Relaxed structures from a DFT study of Ga on Hf's site near the interface of amorphous HfO2 on amorphous InGaZn4O7

They can include metastable forms and reference structures, such as a clean host or a free molecule. Learned potentials proposed many of the starting structures, and made any amorphous part.

A periodic cell (Ga12Hf39In11O157Zn44, charge +1), relaxed in r2SCAN:
263
Lattice="11 0 0 0 11 0 0 0 26.5684" pbc="T T T"
O 4.436 8.608 0.062
O 2.98 6.467 0.617
O 10.974 7.127 0.558
In 1.484 2.559 0.833
O 6.793 8.99 0.904
O 9.73 9.505 0.907
Zn 0.133 10.83 1.035
Zn 7.344 7.127 1.11
O 6.179 5.565 1.302
Zn 2.879 8.39 1.335
O 1.9 10.008 1.267
Zn 5.88 1.825 1.455
O 1.305 4.517 1.461
O 5.184 10.998 1.505
In 7.997 10.539 1.586
Zn 4.412 5.993 1.943
O 10.845 1.609 2.011
Zn 3.323 0.08 2.102
Zn 10.162 7.925 2.192
O 7.779 1.475 2.294
O 2.609 1.871 2.47
Zn 5.55 9.183 2.475
O 5.345 3.292 2.577
O 8.868 4.15 2.695
Zn 6.895 4.386 2.708
Ga 9.281 2.388 2.767
O 8.408 7.276 2.794
O 4.24 7.841 2.788
Zn 1.444 5.207 3.221
O 3.426 5.479 3.62
O 7.038 9.984 3.578
Zn 0.962 1.862 3.708
O 0.083 6.523 3.67
In 3.697 3.242 3.752
O 10.253 9.188 3.931
O 3.957 10.579 3.97
In 9 5.731 4.142
Zn 5.752 0.24 4.382
O 1.683 3.555 4.439
O 9.933 1.892 4.506
Ga 3.67 7.154 4.488
Zn 8.185 8.703 4.453
O 7.035 4.903 4.636
O 2.183 8.363 4.589
Zn 10.107 10.958 4.713
Ga 0.39 7.96 4.794
O 4.988 2.075 5.032
O 1.255 0.325 5.087
Ga 2.721 10.06 5.168
Zn 6.316 3.384 5.495
O 8.218 7.219 5.689
O 5.015 7.429 5.697
Zn 0.972 4.683 5.937
O 9.977 4.967 5.883
Zn 9.506 3.069 6.099
Zn 6.471 6.165 6.108
O 8.854 10.437 6.104
O 2.235 6.059 6.411
O 5.974 10.861 6.383
Ga 1.145 1.359 6.646
O 0.025 7.952 6.589
O 7.719 2.447 6.743
Zn 4.631 1.307 6.766
Zn 5.316 9.008 6.782
Ga 7.642 0.533 6.946
O 0.395 2.989 6.939
O 5.298 4.537 6.902
O 3.293 9.576 6.885
In 9.402 6.58 7.346
Zn 10.124 9.578 7.348
O 2.812 1.186 7.426
Zn 3.647 5.306 7.491
Zn 1.883 7.602 7.622
O 0.1 0.271 7.715
O 7.557 5.565 8.02
In 6.538 3.685 8.441
O 6.287 8.363 8.401
O 5.207 2.042 8.489
Ga 2.622 10.476 8.47
Zn 0.575 3.895 8.723
O 7.67 0.292 8.76
O 10.622 5.582 8.76
O 9.347 8.412 8.754
O 3.473 6.907 8.894
O 1.46 9.07 8.863
O 2.535 4.157 8.957
Zn 3.275 2.369 9.182
Ga 0.186 0.928 9.442
Zn 4.571 8.389 9.502
Zn 5.698 0.583 9.639
O 4.152 10.283 9.617
In 6.661 6.495 9.665
O 1.985 0.79 9.843
O 10.585 2.592 9.803
In 7.663 9.369 9.822
O 5.297 4.911 10.106
In 10.894 8.932 10.278
Zn 8.224 1.378 10.422
O 7.305 3.135 10.442
O 10.075 10.866 10.399
In 3.244 5.521 10.473
Ga 10.239 5.923 10.501
O 8.383 6.131 10.902
O 5.979 8.049 10.934
O 4.054 2.086 11.001
O 6.86 0.002 11.103
O 0.525 7.119 11.058
Zn 5.514 3.359 11.413
In 3.286 0.039 11.53
O 8.891 8.85 11.52
Zn 8.352 4.292 11.661
Zn 10.684 2.631 11.754
O 10.379 4.557 11.751
O 1.574 9.831 11.952
O 3.675 6.921 12.14
O 2.283 4.575 12.182
Zn 1.994 7.977 12.178
O 9.023 1.581 12.295
Zn 9.384 10.61 12.252
Zn 2.725 2.7 12.384
Zn 8.249 7.358 12.574
Ga 5.125 8.015 12.669
O 4.647 9.862 12.685
O 0.97 1.863 12.949
Zn 6.388 10.801 12.957
Zn 0.557 5.374 13.137
O 4.957 3.977 13.24
O 3.576 1.227 13.47
Zn 3.504 5.346 13.549
O 6.495 6.966 13.453
O 8.083 4.086 13.572
Zn 1.02 10.86 13.684
O 6.457 1.615 13.822
O 9.57 6.59 13.845
O 1.368 7.103 13.783
Ga 8.199 2.254 13.861
O 10.199 9.942 13.877
Zn 6.379 5 14.12
Zn 10.704 8.086 14.314
O 7.159 9.557 14.265
Ga 0.817 2.487 14.749
O 10.964 4.109 14.655
O 4.533 8.226 14.691
Zn 4.104 10.295 14.653
Hf 4.752 2.253 14.771
O 2.214 9.793 14.871
O 9.268 1.484 15.133
O 2.645 2.966 15.215
Hf 9.334 5.194 15.318
O 3.145 5.818 15.379
Hf 2.576 7.775 15.401
Hf 8.744 10.303 15.365
Hf 6.551 7.816 15.52
O 0.84 0.892 15.569
O 7.332 5.886 15.651
O 4.784 0.645 16.009
O 5.252 3.858 15.977
O 0.65 8.033 16.124
O 8.498 8.317 16.08
O 8.266 3.721 16.222
O 7.545 0.456 16.538
O 2.361 3.311 16.634
O 10.196 10.018 16.686
Hf 1.27 10.327 16.816
O 5.328 6.525 16.985
O 5.917 9.081 17.005
Hf 3.63 4.872 17.134
O 9.878 6.013 17.055
Hf 8.798 2.023 17.2
O 2.933 8.803 17.155
Hf 6.739 4.698 17.398
Hf 10.131 8.011 17.474
Hf 5.889 0.065 17.681
O 1.991 0.696 18.033
O 10.384 3.523 17.994
Hf 4.505 7.973 18.178
O 10.212 1.039 18.314
O 7.336 2.855 18.322
O 3.041 6.341 18.38
Hf 0.96 2.282 18.519
O 5.029 4.304 18.512
O 0.397 9.359 18.638
O 7.781 5.849 18.721
O 8.782 8.659 18.907
O 7.539 0.291 19.003
O 2.368 3.851 19.018
O 4.761 9.892 18.976
Hf 9.678 5.113 19.149
O 5.127 1.492 19.167
O 0.265 6.765 19.225
Hf 9.392 10.593 19.575
O 5.665 7.426 19.815
Hf 4.226 3.23 20.036
Hf 1.854 5.675 20.078
Hf 7.272 2.006 20.324
O 8.731 3.643 20.341
Hf 7.707 7.662 20.282
Hf 1.128 8.83 20.393
O 0.696 1.993 20.477
Hf 4.408 -0.001 20.567
O 2.447 10.338 20.611
O 0.027 4.647 20.705
O 2.744 7.561 20.693
O 9.041 1.134 20.836
O 9.034 6.385 20.93
O 5.92 3.418 21.075
O 10.921 10.366 21.051
O 3.381 1.697 21.165
O 3.523 4.892 21.17
O 8.401 9.516 21.274
O 6.216 0.533 21.415
Hf 10.073 2.759 21.551
Hf 4.733 7.407 21.667
Hf 1.631 0.755 21.889
O 4.771 9.461 21.88
O 0.009 7.976 22.031
O 6.762 7.977 22.145
O 1.425 5.903 22.319
Hf 10.233 5.918 22.493
O 7.874 2.558 22.624
O 5.754 5.88 22.587
Hf 6.677 10.031 22.681
O 10.858 1.149 22.941
O 1.698 3.136 22.877
Hf 9.97 9.878 22.87
Hf 6.54 4.073 22.957
O 1.583 9.734 23.044
Hf 2.907 4.577 23.117
O 10.318 3.96 23.188
O 8.296 5.495 23.442
O 3.63 7.357 23.367
Hf 1.596 7.697 23.439
O 8.339 10.899 23.536
O 4.625 3.467 23.603
O 2.412 0.954 23.816
O 8.909 8.258 23.764
Hf 7.159 7.093 24.096
O 5.762 0.621 24.222
Hf 0.531 2.455 24.503
O 10.995 6.736 24.474
O 6.148 8.924 24.475
Hf 7.771 1.504 24.633
O 2.48 5.675 24.799
O 10.774 9.736 24.806
Hf 4.096 1.88 24.861
O 7.19 3.571 24.947
Zn 9.147 4.147 24.884
O 9.556 2.112 25.103
Hf 1.867 10.417 25.078
O 5.648 6.107 25.217
O 2.145 8.381 25.286
Hf 3.949 7.131 25.436
O 2.411 2.949 25.538
O 0.001 4.123 25.725
Hf 9.884 8.119 25.657
O 3.711 0.037 25.777
O 8.209 7.04 25.915
Hf 5.607 10.191 26.037
O 0.835 0.929 26.054
O 7.335 0.384 26.291
Zn 5.943 4.404 26.26
O 5.123 2.622 26.388
Hf 1.114 5.669 26.371

A periodic cell (Ga12Hf39In11O157Zn44, charge +1), relaxed in HSE06:
263
Lattice="11 0 0 0 11 0 0 0 26.5684" pbc="T T T"
O 4.392 8.638 0.1
O 10.948 7.132 0.523
O 2.95 6.504 0.637
O 9.727 9.514 0.843
In 1.48 2.518 0.851
O 6.782 8.99 0.884
Zn 0.181 10.797 1.04
Zn 7.345 7.119 1.093
O 6.173 5.559 1.304
Zn 5.895 1.812 1.419
Zn 2.867 8.399 1.399
O 1.308 4.485 1.467
O 1.865 9.98 1.528
In 7.998 10.528 1.537
O 5.154 10.998 1.492
Zn 4.414 6.021 1.94
O 10.875 1.594 2.008
Zn 3.325 0.083 2.187
Zn 10.177 7.925 2.173
O 7.822 1.445 2.257
O 2.625 1.884 2.484
Zn 5.56 9.188 2.469
O 5.382 3.251 2.581
O 8.89 4.124 2.685
Zn 6.91 4.378 2.7
Ga 9.307 2.365 2.752
O 8.435 7.243 2.771
O 4.266 7.836 2.816
Zn 1.476 5.175 3.23
O 3.458 5.46 3.618
O 7.067 9.968 3.558
Zn 0.987 1.854 3.731
In 3.737 3.228 3.749
O 0.111 6.499 3.66
O 10.278 9.156 3.914
O 3.994 10.567 4.02
In 9.041 5.698 4.125
Zn 5.789 0.218 4.407
Zn 8.213 8.648 4.396
O 9.963 1.872 4.487
O 1.732 3.538 4.452
Ga 3.702 7.127 4.503
O 7.082 4.873 4.625
O 2.211 8.33 4.618
Zn 10.143 10.931 4.706
Ga 0.414 7.932 4.781
O 5.012 2.076 5.046
O 1.277 0.3 5.117
Ga 2.741 10.03 5.186
Zn 6.359 3.367 5.506
O 8.276 7.18 5.667
O 5.064 7.401 5.684
O 10.023 4.934 5.862
Zn 1.017 4.637 5.962
Zn 9.553 3.039 6.096
Zn 6.52 6.139 6.088
O 8.917 10.436 6.115
O 2.287 6.011 6.419
O 6.022 10.857 6.393
O 0.055 7.915 6.576
Ga 1.177 1.317 6.689
Zn 4.662 1.305 6.781
O 7.763 2.416 6.755
Zn 5.367 8.988 6.763
O 5.362 4.507 6.915
O 3.341 9.537 6.885
Ga 7.694 0.508 6.951
O 0.424 2.947 6.97
In 9.461 6.531 7.324
Zn 10.17 9.55 7.348
O 2.849 1.132 7.436
Zn 3.69 5.249 7.515
Zn 1.932 7.548 7.621
O 0.143 0.244 7.772
O 7.639 5.501 8.005
In 6.584 3.636 8.439
O 6.351 8.318 8.363
O 5.245 2.003 8.529
Ga 2.681 10.42 8.472
O 9.388 8.367 8.741
O 7.724 0.237 8.759
Zn 0.638 3.843 8.776
O 10.653 5.524 8.767
O 2.606 4.102 8.948
O 3.513 6.842 8.911
O 1.502 9.022 8.855
Zn 3.322 2.317 9.249
Ga 0.277 0.88 9.504
Zn 4.641 8.315 9.453
Zn 5.791 0.487 9.576
In 6.752 6.412 9.629
O 4.233 10.22 9.587
In 7.705 9.304 9.798
O 2.079 0.706 9.857
O 10.782 2.544 9.959
O 5.37 4.854 10.064
In 10.92 8.884 10.245
O 7.379 3.084 10.422
O 10.142 10.815 10.424
Zn 8.282 1.331 10.455
In 3.322 5.444 10.482
Ga 10.279 5.866 10.508
O 8.427 6.06 10.919
O 6.076 7.944 10.859
O 4.032 2.087 11.1
O 0.514 7.102 11.07
O 6.931 10.951 11.099
Zn 5.571 3.299 11.381
O 8.916 8.799 11.493
In 3.394 10.965 11.512
Zn 8.441 4.204 11.663
O 10.436 4.518 11.774
Zn 10.814 2.588 11.945
O 1.652 9.791 11.925
O 2.307 4.553 12.122
O 3.71 6.87 12.106
Zn 2.051 7.919 12.12
Zn 9.357 10.554 12.234
O 9.099 1.557 12.328
Zn 2.722 2.604 12.545
Ga 5.175 7.927 12.535
Zn 8.282 7.322 12.565
O 4.723 9.707 12.566
Zn 6.349 10.784 12.942
Zn 0.629 5.371 13.117
O 5.183 3.984 13.193
O 0.993 1.823 13.301
O 3.767 0.921 13.475
O 6.497 7.009 13.467
Zn 1.024 10.85 13.524
O 8.218 4.059 13.602
Zn 3.529 5.077 13.619
O 6.556 1.591 13.811
O 1.367 7.151 13.77
Ga 8.292 2.226 13.899
O 9.533 6.613 13.922
O 10.198 9.968 13.88
Zn 6.519 5.046 14.038
Zn 10.698 8.101 14.299
O 7.153 9.565 14.269
O 2.993 3.212 14.48
Zn 4.041 10.3 14.634
Hf 4.825 2.256 14.709
O 0.039 4.22 14.689
O 4.46 8.3 14.764
O 2.057 9.868 14.908
Ga 1.282 2.896 15.1
O 9.287 1.442 15.229
Hf 9.334 5.165 15.347
O 3.143 5.827 15.402
Hf 2.578 7.73 15.351
Hf 8.693 10.328 15.35
Hf 6.503 7.832 15.536
O 7.308 5.887 15.648
O 5.162 3.808 16.046
O 4.739 0.716 16.056
O 8.436 8.352 16.13
O 1.043 1.185 16.227
O 8.204 3.71 16.246
O 0.627 8.014 16.157
O 7.473 0.453 16.523
O 10.207 10.009 16.605
O 1.788 3.567 16.833
Hf 1.211 10.088 16.796
O 5.354 6.575 16.993
O 5.865 9.108 17.016
Hf 3.427 4.734 17.103
O 9.818 6.032 17.117
O 2.869 8.788 17.148
Hf 8.67 2.006 17.26
O 1.914 0.987 17.405
Hf 6.62 4.725 17.385
Hf 10.033 8.016 17.466
Hf 5.814 0.089 17.666
O 10.201 3.58 18.099
Hf 4.462 7.95 18.17
O 10.183 1.069 18.295
O 2.978 6.285 18.328
Hf 0.816 2.515 18.432
O 7.251 2.937 18.377
O 4.885 4.304 18.5
O 0.358 9.41 18.611
O 7.677 5.905 18.755
O 8.752 8.719 18.913
O 7.533 0.417 18.953
O 4.691 9.908 18.952
O 5.035 1.513 19.177
O 2.294 3.836 19.24
Hf 9.527 5.184 19.235
O 0.258 6.888 19.321
Hf 9.352 10.662 19.575
O 5.61 7.47 19.818
Hf 4.173 3.275 20.083
Hf 1.827 5.716 20.094
Hf 7.64 7.727 20.284
O 0.648 2.033 20.429
Hf 7.215 2.054 20.357
O 8.644 3.707 20.423
Hf 1.063 8.812 20.373
O 2.352 10.42 20.414
Hf 4.348 0.006 20.55
O 2.723 7.623 20.633
O 10.952 4.704 20.719
O 8.998 1.185 20.838
O 8.973 6.459 20.944
O 10.864 10.379 21.032
O 5.872 3.457 21.107
O 3.337 1.698 21.183
O 3.558 5.05 21.178
O 8.334 9.561 21.255
O 6.164 0.535 21.384
Hf 10.062 2.789 21.541
Hf 4.679 7.413 21.663
Hf 1.576 0.761 21.803
O 4.676 9.483 21.885
O 10.943 8.03 22.044
O 6.69 8.034 22.139
O 1.382 5.978 22.302
Hf 10.198 5.936 22.493
O 7.788 2.542 22.648
O 5.747 5.927 22.621
Hf 6.561 10.082 22.715
Hf 9.852 9.876 22.816
O 10.851 1.221 22.895
O 1.721 3.305 22.948
O 1.686 9.759 22.917
Hf 6.529 4.107 22.975
Hf 2.943 4.731 23.133
O 10.284 3.98 23.18
O 3.546 7.268 23.34
O 8.26 5.516 23.435
Hf 1.525 7.757 23.433
O 8.269 10.904 23.54
O 4.606 3.532 23.628
O 2.352 1.04 23.749
O 8.828 8.288 23.756
Hf 7.097 7.112 24.083
O 5.72 0.616 24.197
O 10.948 6.754 24.443
Hf 0.54 2.498 24.478
O 6.041 8.917 24.48
Hf 7.747 1.532 24.629
O 10.812 9.665 24.663
Hf 4.055 1.921 24.84
Zn 9.134 4.156 24.889
O 2.445 5.694 24.862
Hf 1.85 10.471 24.944
O 7.182 3.6 24.956
O 9.541 2.115 25.064
O 5.591 6.141 25.233
O 2.163 8.456 25.236
Hf 3.897 7.18 25.451
O 2.389 2.92 25.593
Hf 9.851 8.124 25.624
O 3.659 0.053 25.72
O 10.978 4.129 25.723
O 8.19 7.037 25.887
O 0.82 0.886 26.02
Hf 5.552 10.208 26.048
O 7.28 0.4 26.28
Zn 5.91 4.424 26.252
O 5.117 2.618 26.354
Hf 1.091 5.646 26.41

A periodic cell (Ga12Hf39In11O157Zn44, net moment 1 μB), relaxed in HSE06:
263
Lattice="11 0 0 0 11 0 0 0 26.5684" pbc="T T T"
O 4.409 8.635 0.1
O 10.961 7.127 0.546
O 2.964 6.5 0.641
In 1.474 2.537 0.843
O 6.789 8.976 0.893
O 9.725 9.504 0.886
Zn 0.154 10.809 1.04
Zn 7.35 7.106 1.103
O 6.176 5.548 1.312
Zn 5.906 1.809 1.427
Zn 2.873 8.392 1.39
O 1.883 9.993 1.406
O 1.319 4.497 1.459
O 5.178 10.992 1.488
In 7.994 10.512 1.57
Zn 4.416 6.008 1.946
O 10.862 1.602 2.01
Zn 3.331 0.087 2.126
Zn 10.156 7.915 2.186
O 7.812 1.437 2.278
O 2.625 1.878 2.465
Zn 5.556 9.174 2.47
O 5.37 3.248 2.578
O 8.876 4.115 2.705
Zn 6.899 4.37 2.715
Ga 9.296 2.358 2.771
O 8.421 7.239 2.789
O 4.259 7.825 2.82
Zn 1.476 5.175 3.219
O 3.456 5.451 3.622
O 7.055 9.957 3.564
Zn 0.984 1.845 3.705
In 3.73 3.216 3.748
O 0.101 6.48 3.659
O 10.277 9.152 3.916
O 3.985 10.556 3.968
In 9.011 5.703 4.137
Zn 5.772 0.212 4.393
O 1.723 3.532 4.431
O 9.954 1.853 4.499
Ga 3.692 7.114 4.51
Zn 8.213 8.69 4.474
O 7.056 4.865 4.64
O 2.201 8.323 4.599
Zn 10.141 10.918 4.738
Ga 0.406 7.918 4.768
O 5.01 2.062 5.035
O 1.28 0.288 5.059
Ga 2.745 10.027 5.149
Zn 6.361 3.344 5.519
O 8.233 7.173 5.683
O 5.041 7.383 5.707
Zn 0.988 4.658 5.925
O 9.988 4.929 5.862
Zn 9.539 3.028 6.101
Zn 6.492 6.12 6.111
O 8.862 10.353 6.086
O 2.279 6.015 6.396
O 6.004 10.834 6.375
O 0.023 7.87 6.548
Ga 1.177 1.331 6.616
O 7.751 2.39 6.737
Zn 4.68 1.295 6.78
Zn 5.353 8.969 6.793
O 3.347 9.532 6.846
Ga 7.679 0.477 6.935
O 0.442 2.964 6.91
O 5.32 4.48 6.918
O 2.844 1.127 7.35
In 9.409 6.532 7.338
Zn 10.189 9.512 7.348
Zn 3.663 5.255 7.509
O 0.033 0.292 7.62
Zn 1.911 7.561 7.579
O 7.56 5.532 8.04
O 6.319 8.337 8.426
Ga 2.656 10.43 8.406
O 5.212 1.997 8.54
In 6.53 3.659 8.471
O 7.668 0.242 8.74
Zn 0.597 3.832 8.715
O 10.591 5.486 8.732
O 9.384 8.345 8.738
O 1.398 9.081 8.697
O 3.485 6.893 8.911
O 2.564 4.113 8.952
Zn 3.293 2.32 9.215
Ga 0.16 0.876 9.365
Zn 4.609 8.375 9.535
O 4.12 10.252 9.613
Zn 5.692 0.49 9.663
O 1.971 0.751 9.7
In 6.702 6.467 9.692
O 10.566 2.532 9.755
In 7.746 9.34 9.798
O 5.329 4.878 10.084
In 10.979 8.875 10.267
O 10.056 10.795 10.304
Zn 8.262 1.341 10.39
O 7.319 3.085 10.437
In 3.287 5.494 10.459
Ga 10.259 5.829 10.479
O 8.413 6.055 10.924
O 6.015 8.016 10.944
O 0.543 7.013 10.985
O 3.999 2.062 11.089
O 6.923 10.955 11.088
Zn 5.522 3.304 11.405
In 3.022 0.024 11.496
O 8.948 8.798 11.493
Zn 8.431 4.19 11.642
Zn 10.805 2.511 11.726
O 10.438 4.451 11.733
O 1.528 9.593 11.706
O 2.295 4.637 12.118
Zn 2.051 7.832 12.096
O 3.755 6.865 12.152
Zn 9.454 10.573 12.187
O 9.094 1.565 12.275
O 1.214 1.42 12.438
Zn 2.645 2.739 12.397
Zn 8.302 7.335 12.563
O 4.587 9.882 12.593
Ga 5.123 8.039 12.664
Zn 6.337 10.797 12.912
Zn 0.57 5.354 13.123
O 5.145 4.035 13.22
O 3.716 0.913 13.523
O 6.535 7.054 13.47
O 8.203 4.074 13.579
Zn 3.539 5.219 13.576
O 6.49 1.636 13.745
O 1.379 7.116 13.747
Ga 8.251 2.237 13.817
Zn 0.901 0.118 13.874
O 9.59 6.596 13.893
O 10.198 9.988 13.86
Zn 6.542 5.101 14.003
Zn 10.742 8.133 14.267
O 7.134 9.611 14.279
O 2.922 3.01 14.366
Hf 4.844 2.337 14.744
O 0.08 4.165 14.719
O 4.506 8.272 14.681
Zn 4.067 10.268 14.741
O 2.109 9.834 14.9
O 9.197 1.454 15.157
Ga 1.312 2.893 15.32
Hf 9.384 5.198 15.369
O 3.128 5.815 15.398
Hf 2.522 7.772 15.377
Hf 8.72 10.332 15.358
Hf 6.542 7.843 15.536
O 0.95 1.123 15.592
O 7.338 5.902 15.65
O 4.791 0.736 16.03
O 5.162 3.835 16.04
O 0.629 7.883 16.107
O 8.473 8.367 16.119
O 8.245 3.76 16.238
O 7.555 0.424 16.613
O 10.296 10.02 16.55
O 1.96 3.494 16.936
Hf 1.304 10.423 16.854
O 5.348 6.563 16.991
O 5.864 9.118 16.994
Hf 3.492 4.814 17.144
O 9.839 6.042 17.14
O 2.902 8.832 17.136
Hf 8.774 2.055 17.195
Hf 6.667 4.721 17.391
Hf 10.135 8.064 17.444
Hf 5.857 0.098 17.695
O 1.973 0.805 18.065
O 10.275 3.535 18.064
Hf 4.474 7.983 18.163
O 10.174 1.036 18.291
O 7.274 2.84 18.305
O 3.011 6.321 18.377
O 4.932 4.292 18.515
Hf 0.936 2.398 18.55
O 0.389 9.422 18.589
O 7.698 5.835 18.745
O 8.796 8.684 18.918
O 4.715 9.914 18.961
O 7.47 0.271 19.058
O 5.099 1.519 19.222
Hf 9.578 5.135 19.199
O 2.317 3.843 19.347
O 0.315 6.884 19.332
Hf 9.354 10.633 19.577
O 5.639 7.469 19.814
Hf 4.198 3.261 20.104
Hf 1.839 5.708 20.154
Hf 7.208 2.001 20.315
Hf 7.675 7.719 20.291
O 8.659 3.653 20.361
Hf 1.068 8.8 20.351
O 0.621 2.021 20.526
O 2.394 10.344 20.567
Hf 4.358 10.991 20.571
O 10.943 4.708 20.743
O 2.721 7.609 20.704
O 8.983 1.145 20.842
O 8.986 6.425 20.934
O 10.873 10.352 21.04
O 5.912 3.43 21.117
O 3.345 1.688 21.192
O 3.623 5.071 21.216
O 8.356 9.529 21.284
O 6.157 0.544 21.444
Hf 9.999 2.76 21.582
Hf 4.707 7.37 21.66
Hf 1.583 0.744 21.844
O 4.724 9.45 21.879
O 6.719 7.994 22.148
O 10.971 7.995 22.05
O 1.412 5.936 22.327
Hf 10.219 5.924 22.484
O 7.886 2.557 22.659
O 5.781 5.898 22.652
Hf 6.604 10.05 22.707
O 10.848 1.181 22.939
Hf 9.908 9.866 22.853
O 1.765 3.271 22.963
Hf 6.564 4.08 22.975
O 1.601 9.757 23.012
O 10.323 3.966 23.2
Hf 2.982 4.697 23.153
O 8.297 5.499 23.442
O 3.593 7.281 23.36
Hf 1.568 7.734 23.428
O 8.3 10.89 23.547
O 4.643 3.499 23.631
O 2.361 1.007 23.789
O 8.866 8.264 23.77
Hf 7.125 7.092 24.091
O 5.75 0.607 24.229
Hf 0.561 2.487 24.484
O 10.992 6.75 24.466
O 6.084 8.906 24.486
Hf 7.779 1.507 24.647
O 10.777 9.7 24.757
Hf 4.072 1.898 24.851
Zn 9.157 4.142 24.895
O 2.485 5.682 24.865
O 7.199 3.579 24.96
Hf 1.845 10.449 25.014
O 9.56 2.115 25.097
O 5.616 6.133 25.252
O 2.165 8.425 25.251
Hf 3.925 7.173 25.458
O 2.417 2.919 25.593
Hf 9.868 8.11 25.643
O 3.683 0.039 25.737
O 0.008 4.121 25.736
O 8.206 7.017 25.903
O 0.826 0.911 26.046
Hf 5.582 10.2 26.046
O 7.318 0.382 26.296
Zn 5.926 4.409 26.254
O 5.131 2.609 26.365
Hf 1.107 5.66 26.395
